Relaxed point defects in MgAl4GeN6 (Pmn21)

Each is one defect in a periodic cell, named by the atoms that it adds and removes. Nearby atoms may have rearranged, and its site needn't be the most stable one. Unless it was free, the lattice is the bulk crystal's, which may come from another functional.

One N vacancy (Al64Ge16Mg16N95, charge +2, atomic moments summing to 0.5 μB), relaxed in HSE06:
191
Lattice="-6.3225 0 10.0875 -6.3225 0 -10.0875 0 -16.2828 0" pbc="T T T"
Ge -6.323 -3.7 -10.076
N -6.311 -14.619 -8.222
N -6.329 -9.053 -8.175
N -6.323 -3.786 -8.209
Al -4.739 -15.412 -7.557
Mg -6.376 -12.713 -7.592
Al -6.346 -7.193 -7.561
Al -7.9 -4.565 -7.562
Al -4.751 -4.57 -7.562
Mg -6.323 -1.834 -7.603
Al -4.738 -9.608 -7.451
N -7.779 -15.422 -5.693
N -4.849 -15.424 -5.689
N -6.321 -7.273 -5.654
N -7.809 -4.61 -5.681
N -4.834 -4.613 -5.681
N -7.89 -9.912 -5.647
N -4.752 -9.917 -5.64
N -6.302 -12.654 -5.534
N -6.319 -1.882 -5.511
Ge -6.314 -14.503 -5.035
Mg -3.164 -14.494 -5.04
Al -7.9 -11.699 -5.043
Al -4.738 -11.71 -5.011
Al -9.48 -9.023 -5.043
Al -6.345 -9.029 -5.013
Al -3.141 -9.021 -5.005
Al -7.892 -6.369 -5.041
Al -4.756 -6.371 -5.039
Ge -6.321 -3.7 -5.03
Al -7.887 -0.91 -5.048
Al -4.753 -0.913 -5.043
N -6.317 -14.607 -3.174
N -7.97 -11.673 -3.16
N -6.32 -3.782 -3.164
N -8.009 -0.864 -3.173
N -4.63 -0.855 -3.168
N -4.652 -11.669 -3.142
N -6.319 -9.053 -3.117
N -9.47 -9.009 -3.128
N -3.165 -9.014 -3.111
N -7.908 -6.368 -3.131
N -4.732 -6.37 -3.132
N -9.474 -14.422 -3
N -3.159 -14.399 -2.966
N -9.482 -3.622 -2.987
N -3.164 -3.619 -2.986
Ge -9.427 -12.625 -2.55
Mg -6.318 -1.832 -2.556
Al -11.052 -15.401 -2.533
Al -7.898 -15.399 -2.527
Al -4.733 -15.387 -2.513
Al -1.594 -15.399 -2.516
Mg -6.308 -12.665 -2.526
Ge -3.171 -12.588 -2.483
Al -7.91 -9.9 -2.515
Al -4.729 -9.9 -2.499
Al -1.6 -9.896 -2.506
Al -9.478 -7.221 -2.526
Al -6.32 -7.234 -2.512
Al -3.164 -7.227 -2.514
Al -7.891 -4.572 -2.519
Al -4.751 -4.574 -2.516
Ge -9.479 -1.794 -2.522
Ge -3.164 -1.792 -2.517
N -11.168 -15.425 -0.655
N -9.46 -12.527 -0.658
N -9.48 -1.661 -0.658
N -3.162 -1.657 -0.654
N -7.786 -15.422 -0.649
N -4.854 -15.417 -0.638
N -1.467 -15.419 -0.64
N -3.162 -12.503 -0.618
N -11.072 -9.896 -0.615
N -7.898 -9.921 -0.599
N -4.752 -9.918 -0.592
N -1.571 -9.914 -0.594
N -6.323 -7.274 -0.599
N -9.483 -7.232 -0.607
N -3.163 -7.233 -0.603
N -11.157 -4.609 -0.635
N -7.809 -4.608 -0.636
N -4.835 -4.611 -0.634
N -1.49 -4.607 -0.636
Al -11.074 -11.715 -0.502
N -6.32 -1.88 -0.464
N -6.327 -12.656 -0.432
Ge -12.635 -14.527 0.003
Mg -9.479 -14.485 -0.042
Ge -6.323 -14.5 0.015
Mg -3.162 -14.467 -0.02
Al -7.912 -11.705 0.002
Al -4.732 -11.703 0.029
Al -1.607 -11.692 0.023
Al -9.472 -9.024 -0.013
Al -6.32 -9.042 0.009
Al -3.169 -9.027 0.014
Al -0.012 -9.032 -0.01
Al -11.079 -6.37 -0.006
Al -7.884 -6.37 -0.005
Al -4.758 -6.373 0.003
Al -1.573 -6.368 -0.004
Ge -6.321 -3.699 0.014
Mg -9.481 -3.622 -0.042
Mg -3.164 -3.62 -0.039
Al -11.071 -0.916 -0.008
Al -7.889 -0.91 -0.007
Al -4.752 -0.905 -0.002
Al -1.571 -0.912 -0.003
N -6.327 -14.61 1.882
N -8.059 -11.671 1.895
N -4.65 -11.673 1.915
N -1.664 -11.671 1.908
N -6.333 -9.065 1.929
N -9.489 -9.019 1.912
N -3.166 -9.016 1.931
N -11.057 -6.376 1.913
N -7.906 -6.368 1.908
N -4.736 -6.371 1.914
N -1.601 -6.363 1.908
N -6.321 -3.781 1.88
N -10.952 -0.866 1.869
N -8.016 -0.863 1.87
N -4.629 -0.854 1.874
N -1.69 -0.859 1.872
N -9.492 -14.422 2.052
N -3.155 -14.396 2.078
N -9.483 -3.624 2.056
N -3.164 -3.616 2.057
Al -7.893 -15.409 2.528
Al -4.732 -15.386 2.523
Al -1.591 -15.395 2.523
Mg -6.321 -12.661 2.506
Al -7.92 -9.894 2.545
Al -4.73 -9.903 2.545
Al -1.611 -9.898 2.538
Al -9.467 -7.195 2.521
Al -6.32 -7.238 2.526
Al -3.169 -7.228 2.523
Al -7.889 -4.569 2.526
Al -4.752 -4.574 2.526
Ge -9.483 -1.796 2.526
Mg -6.318 -1.83 2.485
Ge -3.162 -1.788 2.525
Ge -9.438 -12.66 2.593
Ge -3.169 -12.588 2.566
N -7.798 -15.423 4.397
N -4.857 -15.425 4.397
N -9.489 -12.514 4.43
N -3.162 -12.5 4.441
N -7.901 -9.917 4.445
N -6.324 -7.269 4.438
N -9.486 -7.239 4.432
N -3.161 -7.229 4.437
N -7.812 -4.61 4.407
N -4.835 -4.609 4.409
N -9.484 -1.661 4.388
N -3.158 -1.657 4.388
N -4.752 -9.922 4.468
N -6.326 -12.657 4.618
N -6.324 -1.881 4.578
Ge -6.324 -14.512 5.049
Mg -3.157 -14.482 4.995
Al -6.325 -9.033 5.046
Al -7.887 -6.37 5.046
Al -4.757 -6.371 5.044
Mg -9.485 -3.623 5.007
Mg -3.161 -3.621 5.005
Al -7.893 -0.914 5.043
Al -4.752 -0.912 5.039
Al -7.908 -11.693 5.075
Al -4.735 -11.705 5.088
Ge -6.323 -3.7 5.058
N -6.325 -14.639 6.914
N -8.013 -11.666 6.949
N -6.323 -3.783 6.924
N -8.018 -0.863 6.918
N -4.627 -0.867 6.915
N -4.655 -11.682 7.036
N -6.333 -9.045 6.961
N -7.919 -6.367 6.956
N -4.732 -6.371 6.958
Mg -6.378 -12.703 7.474
Al -4.724 -9.845 7.522
Mg -6.323 -1.831 7.527
Al -6.328 -7.225 7.567
Al -7.897 -4.57 7.569
Al -4.751 -4.572 7.568
N -6.324 -7.267 9.485
N -6.322 -1.88 9.622
N -6.321 -12.66 9.656

One N vacancy (Al64Ge16Mg16N95, charge +1), relaxed in HSE06:
191
Lattice="-6.3225 0 10.0875 -6.3225 0 -10.0875 0 -16.2828 0" pbc="T T T"
Ge -6.316 -14.521 -10.078
Ge -6.322 -3.699 -10.071
N -6.317 -14.615 -8.216
N -6.318 -9.072 -8.171
N -6.322 -3.784 -8.204
Mg -6.312 -12.676 -7.609
Al -6.329 -7.225 -7.559
Al -7.895 -4.574 -7.559
Al -4.75 -4.574 -7.559
Mg -6.323 -1.828 -7.599
Al -4.723 -9.762 -7.5
N -7.786 -15.421 -5.691
N -4.853 -15.425 -5.691
N -7.809 -4.611 -5.677
N -4.834 -4.612 -5.677
N -7.893 -9.913 -5.646
N -4.753 -9.918 -5.646
N -6.321 -7.273 -5.65
N -6.31 -12.653 -5.529
N -6.321 -1.882 -5.507
Ge -6.317 -14.496 -5.041
Al -7.906 -11.705 -5.042
Al -4.732 -11.712 -5.016
Al -9.485 -9.033 -5.038
Al -6.335 -9.037 -5.027
Al -3.146 -9.032 -5.022
Al -7.89 -6.374 -5.04
Al -4.755 -6.375 -5.039
Ge -6.321 -3.7 -5.027
Al -7.89 -0.905 -5.046
Al -4.752 -0.905 -5.044
N -6.32 -14.61 -3.177
N -7.983 -11.676 -3.156
N -6.321 -3.781 -3.16
N -8.012 -0.86 -3.17
N -4.631 -0.858 -3.168
N -4.652 -11.671 -3.141
N -6.319 -9.053 -3.123
N -9.479 -9.016 -3.12
N -3.162 -9.017 -3.118
N -7.91 -6.37 -3.129
N -4.731 -6.37 -3.129
N -9.48 -14.411 -2.99
N -3.161 -14.399 -2.988
N -9.482 -3.621 -2.984
N -3.161 -3.62 -2.983
Mg -6.321 -1.826 -2.554
Al -11.054 -15.389 -2.53
Al -7.905 -15.388 -2.526
Al -4.731 -15.381 -2.525
Al -1.594 -15.385 -2.528
Mg -6.317 -12.663 -2.535
Ge -9.462 -12.602 -2.532
Ge -3.164 -12.588 -2.497
Al -11.046 -9.892 -2.539
Al -7.911 -9.905 -2.519
Al -4.727 -9.904 -2.507
Al -1.596 -9.906 -2.517
Al -9.481 -7.231 -2.524
Al -6.32 -7.24 -2.514
Al -3.161 -7.234 -2.517
Al -7.892 -4.575 -2.516
Al -4.75 -4.575 -2.514
Ge -9.481 -1.79 -2.519
Ge -3.162 -1.788 -2.518
N -11.171 -15.425 -0.651
N -9.481 -1.661 -0.654
N -3.161 -1.659 -0.653
N -7.787 -15.421 -0.65
N -4.854 -15.419 -0.647
N -1.468 -15.418 -0.647
N -9.463 -12.519 -0.647
N -3.156 -12.505 -0.628
N -11.066 -9.92 -0.589
N -7.892 -9.917 -0.607
N -4.748 -9.918 -0.598
N -1.569 -9.917 -0.601
N -6.321 -7.272 -0.601
N -9.482 -7.234 -0.605
N -3.16 -7.233 -0.604
N -11.156 -4.61 -0.631
N -7.809 -4.61 -0.632
N -4.834 -4.61 -0.63
N -1.487 -4.611 -0.632
N -6.322 -1.879 -0.46
N -6.323 -12.658 -0.442
Al -11.043 -11.723 -0.199
Mg -9.478 -14.478 -0.025
Ge -6.322 -14.498 0.012
Mg -3.163 -14.466 -0.025
Al -7.906 -11.703 0.014
Al -4.729 -11.707 0.02
Al -1.601 -11.697 0.022
Al -9.467 -9.03 -0.006
Al -6.318 -9.045 0.004
Al -3.164 -9.033 0.008
Al -0.007 -9.043 -0.005
Al -11.077 -6.375 0
Al -7.884 -6.375 0
Al -4.755 -6.376 0.004
Al -1.567 -6.376 0
Ge -6.321 -3.698 0.018
Mg -9.481 -3.621 -0.036
Mg -3.161 -3.621 -0.036
Al -11.072 -0.91 -0.004
Al -7.892 -0.902 -0.002
Al -4.752 -0.901 -0.002
Al -1.571 -0.906 -0.004
N -6.327 -14.614 1.875
N -8.057 -11.668 1.89
N -4.65 -11.678 1.905
N -1.657 -11.676 1.905
N -6.327 -9.061 1.921
N -9.488 -9.026 1.914
N -3.16 -9.018 1.924
N -11.055 -6.376 1.915
N -7.91 -6.373 1.913
N -4.733 -6.371 1.916
N -1.59 -6.373 1.913
N -6.322 -3.779 1.885
N -10.954 -0.863 1.872
N -4.629 -0.855 1.874
N -1.691 -0.857 1.873
N -8.021 -0.848 1.875
N -9.504 -14.388 2.06
N -3.159 -14.401 2.069
N -9.482 -3.621 2.06
N -3.161 -3.619 2.061
Al -11.052 -15.392 2.523
Al -7.92 -15.369 2.523
Al -4.737 -15.381 2.523
Al -1.591 -15.385 2.524
Mg -6.354 -12.656 2.489
Ge -9.604 -12.54 2.503
Al -7.915 -9.91 2.534
Al -4.728 -9.907 2.533
Al -1.606 -9.907 2.537
Al -9.476 -7.22 2.524
Al -6.32 -7.245 2.528
Al -3.164 -7.235 2.525
Al -7.891 -4.574 2.529
Al -4.751 -4.575 2.529
Ge -9.483 -1.788 2.527
Mg -6.325 -1.819 2.486
Ge -3.161 -1.786 2.526
Ge -3.163 -12.59 2.554
N -7.796 -15.419 4.398
N -4.857 -15.422 4.399
N -9.503 -12.491 4.392
N -3.16 -12.503 4.422
N -7.895 -9.914 4.441
N -4.75 -9.918 4.449
N -6.322 -7.271 4.442
N -9.484 -7.238 4.436
N -3.16 -7.232 4.44
N -7.811 -4.611 4.412
N -4.834 -4.609 4.412
N -9.485 -1.661 4.391
N -3.16 -1.658 4.39
N -6.327 -12.658 4.592
N -6.324 -1.88 4.581
Mg -9.487 -14.453 4.997
Ge -6.326 -14.497 5.048
Mg -3.161 -14.471 5.003
Al -7.923 -11.708 5.043
Al -6.322 -9.043 5.047
Al -7.886 -6.376 5.047
Al -4.756 -6.375 5.047
Mg -9.483 -3.622 5.009
Mg -3.16 -3.621 5.007
Al -7.895 -0.902 5.041
Al -4.753 -0.905 5.04
Al -4.737 -11.708 5.059
Ge -6.323 -3.698 5.06
N -6.323 -14.622 6.917
N -8.002 -11.675 6.935
N -6.322 -3.782 6.927
N -8.016 -0.859 6.918
N -4.629 -0.862 6.917
N -4.65 -11.68 6.965
N -6.322 -9.055 6.967
N -7.913 -6.371 6.959
N -4.731 -6.371 6.96
Mg -6.34 -12.673 7.512
Mg -6.323 -1.826 7.529
Al -6.323 -7.239 7.569
Al -7.894 -4.575 7.572
Al -4.75 -4.575 7.571
N -6.319 -7.274 9.488
N -6.322 -1.881 9.624
N -6.308 -12.657 9.673

One N vacancy (Al64Ge16Mg16N95, atomic moments summing to 0.5 μB), relaxed in HSE06:
191
Lattice="-6.3225 0 10.0875 -6.3225 0 -10.0875 0 -16.2828 0" pbc="T T T"
Ge -6.324 -3.696 -10.069
N -6.296 -14.606 -8.205
N -6.374 -8.99 -8.185
N -6.325 -3.779 -8.201
Al -7.896 -15.367 -7.56
Mg -6.233 -12.611 -7.648
Al -4.795 -9.86 -7.62
Al -6.343 -7.207 -7.563
Al -7.901 -4.566 -7.558
Al -4.751 -4.574 -7.559
Mg -6.319 -1.825 -7.592
N -7.782 -15.417 -5.685
N -4.848 -15.43 -5.684
N -7.899 -9.914 -5.657
N -4.763 -9.937 -5.701
N -6.326 -7.266 -5.65
N -7.811 -4.607 -5.675
N -4.835 -4.61 -5.676
N -6.307 -12.652 -5.533
N -6.318 -1.88 -5.499
Al -6.328 -9.049 -5.059
Ge -6.309 -14.487 -5.046
Al -7.905 -11.707 -5.046
Al -4.716 -11.72 -5.036
Al -7.894 -6.376 -5.043
Al -4.759 -6.379 -5.045
Ge -6.322 -3.699 -5.024
Al -7.886 -0.896 -5.041
Al -4.746 -0.904 -5.039
N -6.316 -14.61 -3.177
N -7.996 -11.679 -3.152
N -6.322 -3.779 -3.157
N -8.01 -0.853 -3.164
N -4.625 -0.858 -3.163
N -4.651 -11.674 -3.15
N -6.321 -9.056 -3.142
N -9.481 -9.011 -3.135
N -3.171 -9.019 -3.141
N -7.914 -6.366 -3.133
N -4.735 -6.368 -3.134
N -9.478 -14.394 -2.966
N -3.153 -14.406 -2.975
N -9.482 -3.618 -2.982
N -3.162 -3.618 -2.981
Mg -6.318 -1.822 -2.553
Al -11.046 -15.38 -2.512
Al -7.904 -15.375 -2.517
Al -4.728 -15.378 -2.522
Al -1.582 -15.38 -2.516
Mg -6.323 -12.658 -2.54
Ge -9.489 -12.576 -2.491
Ge -3.158 -12.585 -2.505
Al -7.917 -9.906 -2.528
Al -4.732 -9.907 -2.52
Al -1.601 -9.904 -2.528
Al -9.485 -7.233 -2.53
Al -6.324 -7.247 -2.526
Al -3.166 -7.241 -2.531
Al -7.893 -4.576 -2.515
Al -4.751 -4.577 -2.515
Ge -9.477 -1.786 -2.512
Ge -3.157 -1.786 -2.511
N -11.164 -15.424 -0.637
N -7.784 -15.422 -0.642
N -4.85 -15.418 -0.644
N -1.457 -15.415 -0.637
N -9.513 -12.485 -0.607
N -3.158 -12.5 -0.633
N -11.077 -9.873 -0.633
N -7.9 -9.916 -0.614
N -4.757 -9.917 -0.608
N -1.578 -9.911 -0.613
N -6.326 -7.273 -0.609
N -9.486 -7.22 -0.614
N -3.166 -7.232 -0.614
N -11.158 -4.604 -0.632
N -7.808 -4.607 -0.631
N -4.834 -4.61 -0.631
N -1.491 -4.602 -0.634
N -9.476 -1.662 -0.648
N -3.155 -1.656 -0.646
N -6.314 -1.88 -0.461
N -6.334 -12.659 -0.443
Ge -12.628 -14.503 0.021
Mg -9.475 -14.46 -0.004
Ge -6.319 -14.496 0.018
Mg -3.156 -14.457 -0.03
Al -7.929 -11.703 0.031
Al -4.735 -11.708 0.015
Al -1.594 -11.694 0.022
Al -11.073 -11.64 0.003
Al -9.481 -9.023 -0.017
Al -6.33 -9.05 -0.002
Al -3.17 -9.036 0
Al -0.018 -9.026 -0.01
Al -11.085 -6.373 -0.005
Al -7.89 -6.376 -0.004
Al -4.761 -6.38 -0.003
Al -1.575 -6.37 -0.004
Ge -6.32 -3.698 0.018
Mg -9.482 -3.623 -0.031
Mg -3.163 -3.618 -0.032
Al -11.066 -0.906 0.006
Al -7.885 -0.904 0.005
Al -4.747 -0.897 0.003
Al -1.564 -0.898 0.004
N -6.307 -14.626 1.88
N -8.066 -11.695 1.904
N -4.655 -11.683 1.899
N -1.662 -11.672 1.902
N -6.344 -9.069 1.914
N -9.512 -9.032 1.9
N -3.178 -9.016 1.915
N -11.062 -6.363 1.908
N -7.921 -6.379 1.909
N -4.743 -6.373 1.91
N -1.609 -6.349 1.909
N -6.322 -3.787 1.885
N -10.948 -0.879 1.881
N -7.993 -0.888 1.881
N -4.622 -0.855 1.88
N -1.683 -0.85 1.881
N -9.439 -14.491 2.076
N -3.148 -14.4 2.065
N -9.482 -3.627 2.065
N -3.165 -3.612 2.064
Al -11.03 -15.399 2.528
Al -7.882 -15.413 2.536
Al -4.717 -15.377 2.53
Mg -6.36 -12.662 2.489
Ge -9.61 -12.639 2.53
Ge -3.156 -12.585 2.547
Al -7.947 -9.931 2.523
Al -4.741 -9.912 2.523
Al -1.609 -9.896 2.52
Al -6.332 -7.256 2.519
Al -9.496 -7.242 2.513
Al -3.17 -7.236 2.516
Al -7.894 -4.584 2.527
Al -4.752 -4.581 2.527
Ge -9.473 -1.795 2.532
Mg -6.305 -1.836 2.497
Ge -3.153 -1.78 2.532
N -7.767 -15.437 4.414
N -4.839 -15.421 4.408
N -9.473 -12.526 4.437
N -3.158 -12.503 4.414
N -7.902 -9.923 4.433
N -4.756 -9.916 4.436
N -6.327 -7.271 4.433
N -9.491 -7.239 4.427
N -3.164 -7.23 4.432
N -7.81 -4.613 4.411
N -4.833 -4.612 4.411
N -9.475 -1.664 4.398
N -3.153 -1.659 4.397
N -6.316 -12.665 4.587
N -6.312 -1.885 4.59
Mg -9.467 -14.475 5.009
Mg -3.151 -14.456 5.023
Al -7.912 -11.719 5.048
Al -9.492 -9.049 5.028
Al -6.332 -9.048 5.034
Al -3.164 -9.036 5.038
Al -7.894 -6.383 5.039
Al -4.76 -6.381 5.04
Mg -9.483 -3.625 5.01
Mg -3.162 -3.621 5.01
Al -4.744 -0.9 5.049
Ge -6.31 -14.494 5.06
Al -4.732 -11.708 5.051
Ge -6.321 -3.704 5.062
Al -7.882 -0.91 5.053
N -6.312 -14.614 6.929
N -7.987 -11.676 6.943
N -4.652 -11.669 6.941
N -6.331 -9.047 6.949
N -6.323 -3.781 6.929
N -8.008 -0.86 6.929
N -4.624 -0.857 6.926
N -7.92 -6.367 6.951
N -4.735 -6.367 6.952
Al -4.731 -9.89 7.543
Mg -6.316 -1.825 7.536
Mg -6.318 -12.657 7.55
Al -6.328 -7.239 7.559
Al -7.896 -4.576 7.571
Al -4.751 -4.575 7.572
N -6.331 -7.255 9.472
N -6.318 -1.877 9.629
N -6.305 -12.651 9.68

One N vacancy (Al64Ge16Mg16N95, charge -1), relaxed in HSE06:
191
Lattice="-6.3225 0 10.0875 -6.3225 0 -10.0875 0 -16.2828 0" pbc="T T T"
Ge -6.325 -3.693 -10.067
N -6.287 -14.611 -8.203
N -6.408 -8.937 -8.196
N -6.328 -3.775 -8.198
Mg -6.158 -12.574 -7.672
Al -7.886 -15.357 -7.559
Al -6.351 -7.193 -7.566
Al -7.906 -4.559 -7.557
Al -4.752 -4.571 -7.559
Mg -6.316 -1.821 -7.585
N -7.78 -15.416 -5.682
N -4.844 -15.435 -5.676
N -4.767 -9.957 -5.737
N -7.899 -9.915 -5.668
N -6.328 -7.262 -5.651
N -7.811 -4.604 -5.673
N -4.836 -4.609 -5.674
N -6.307 -12.653 -5.527
N -6.316 -1.88 -5.492
Mg -9.465 -14.446 -5.054
Al -7.902 -11.709 -5.051
Al -6.317 -9.061 -5.085
Ge -6.304 -14.481 -5.048
Al -4.699 -11.735 -5.049
Al -7.894 -6.378 -5.046
Al -4.76 -6.382 -5.049
Ge -6.322 -3.699 -5.021
Al -7.882 -0.89 -5.036
Al -4.741 -0.904 -5.035
N -6.314 -14.61 -3.173
N -8.005 -11.678 -3.152
N -6.32 -9.057 -3.155
N -9.474 -9.003 -3.157
N -3.176 -9.021 -3.154
N -6.321 -3.777 -3.154
N -4.621 -0.858 -3.158
N -8.009 -0.848 -3.159
N -4.651 -11.676 -3.15
N -7.914 -6.362 -3.136
N -4.736 -6.366 -3.136
N -9.477 -14.381 -2.956
N -3.147 -14.413 -2.957
N -9.482 -3.616 -2.98
N -3.162 -3.617 -2.98
Mg -6.316 -1.817 -2.551
Al -11.038 -15.372 -2.499
Al -7.905 -15.365 -2.508
Al -4.726 -15.374 -2.516
Al -1.573 -15.378 -2.507
Mg -6.329 -12.653 -2.542
Ge -9.506 -12.557 -2.464
Ge -3.152 -12.582 -2.51
Al -7.919 -9.907 -2.536
Al -4.734 -9.911 -2.527
Al -1.601 -9.901 -2.533
Al -6.326 -7.253 -2.535
Al -9.487 -7.234 -2.536
Al -3.168 -7.246 -2.539
Al -7.893 -4.575 -2.514
Al -4.751 -4.578 -2.515
Ge -9.474 -1.782 -2.506
Ge -3.154 -1.785 -2.504
N -11.082 -9.816 -0.694
N -11.158 -15.424 -0.628
N -7.788 -15.421 -0.634
N -4.851 -15.418 -0.639
N -1.45 -15.417 -0.631
N -9.554 -12.458 -0.586
N -3.162 -12.494 -0.634
N -7.907 -9.915 -0.621
N -4.763 -9.916 -0.613
N -1.583 -9.904 -0.62
N -6.33 -7.274 -0.615
N -9.485 -7.205 -0.623
N -3.169 -7.23 -0.62
N -11.158 -4.598 -0.633
N -7.807 -4.604 -0.631
N -4.833 -4.611 -0.631
N -1.493 -4.595 -0.635
N -9.472 -1.664 -0.642
N -3.152 -1.656 -0.64
N -6.308 -1.88 -0.462
N -6.35 -12.659 -0.44
Ge -12.622 -14.488 0.026
Ge -6.321 -14.494 0.024
Mg -3.15 -14.451 -0.035
Mg -9.478 -14.438 0.025
Al -4.743 -11.71 0.012
Al -1.585 -11.695 0.022
Al -6.339 -9.055 -0.005
Al -9.493 -9.016 -0.029
Al -3.173 -9.039 -0.005
Al -0.019 -9.016 -0.015
Al -11.089 -6.371 -0.009
Al -7.892 -6.376 -0.006
Al -4.764 -6.385 -0.008
Al -1.58 -6.366 -0.006
Ge -6.319 -3.696 0.019
Mg -9.482 -3.623 -0.026
Mg -3.164 -3.616 -0.029
Al -11.062 -0.901 0.015
Al -7.881 -0.903 0.012
Al -4.745 -0.893 0.008
Al -1.559 -0.892 0.011
Al -7.961 -11.703 0.051
Al -11.114 -11.549 0.1
N -6.294 -14.634 1.885
N -8.102 -11.716 1.919
N -4.665 -11.69 1.897
N -1.662 -11.675 1.901
N -6.357 -9.076 1.91
N -9.521 -9.02 1.885
N -3.189 -9.017 1.909
N -11.066 -6.352 1.904
N -7.926 -6.378 1.906
N -4.749 -6.378 1.904
N -1.622 -6.331 1.906
N -6.32 -3.795 1.885
N -10.945 -0.891 1.888
N -7.97 -0.921 1.887
N -4.618 -0.856 1.886
N -1.679 -0.849 1.888
N -9.394 -14.57 2.091
N -3.142 -14.401 2.061
N -9.481 -3.631 2.069
N -3.168 -3.608 2.067
Al -11.163 -9.927 2.362
Al -11.014 -15.398 2.531
Al -7.854 -15.446 2.547
Al -4.705 -15.373 2.534
Mg -6.385 -12.663 2.486
Ge -3.153 -12.582 2.54
Al -7.978 -9.951 2.514
Al -4.751 -9.917 2.515
Al -1.603 -9.895 2.504
Al -9.507 -7.251 2.504
Al -6.341 -7.265 2.51
Al -3.172 -7.238 2.508
Al -7.895 -4.589 2.526
Al -4.751 -4.589 2.525
Ge -9.465 -1.798 2.536
Mg -6.29 -1.85 2.506
Ge -3.149 -1.776 2.537
Ge -9.668 -12.716 2.578
N -7.743 -15.455 4.427
N -4.826 -15.421 4.413
N -3.155 -12.502 4.407
N -7.907 -9.93 4.427
N -4.759 -9.914 4.428
N -6.33 -7.27 4.424
N -9.496 -7.241 4.422
N -3.164 -7.227 4.423
N -7.809 -4.614 4.411
N -4.831 -4.615 4.409
N -9.468 -1.667 4.405
N -3.148 -1.66 4.403
N -9.44 -12.561 4.503
N -6.305 -12.67 4.585
N -6.301 -1.892 4.599
Mg -9.45 -14.498 5.025
Al -4.727 -11.709 5.043
Al -9.507 -9.065 5.002
Al -6.342 -9.051 5.019
Al -3.16 -9.038 5.023
Al -7.899 -6.389 5.033
Al -4.762 -6.386 5.034
Mg -9.482 -3.627 5.012
Mg -3.162 -3.621 5.013
Ge -6.298 -14.492 5.068
Al -7.902 -11.728 5.059
Ge -6.318 -3.71 5.065
Al -7.872 -0.918 5.063
Al -4.737 -0.897 5.056
N -6.304 -14.611 6.936
N -4.652 -11.657 6.924
N -6.342 -9.037 6.928
N -7.924 -6.364 6.945
N -4.736 -6.364 6.946
N -6.322 -3.782 6.932
N -8.002 -0.864 6.938
N -4.62 -0.853 6.933
N -7.974 -11.672 6.955
Al -4.734 -9.876 7.518
Mg -6.309 -1.824 7.544
Mg -6.303 -12.648 7.569
Al -6.331 -7.24 7.553
Al -7.897 -4.577 7.571
Al -4.75 -4.577 7.573
N -6.339 -7.238 9.462
N -6.315 -1.875 9.633
N -6.308 -12.652 9.671
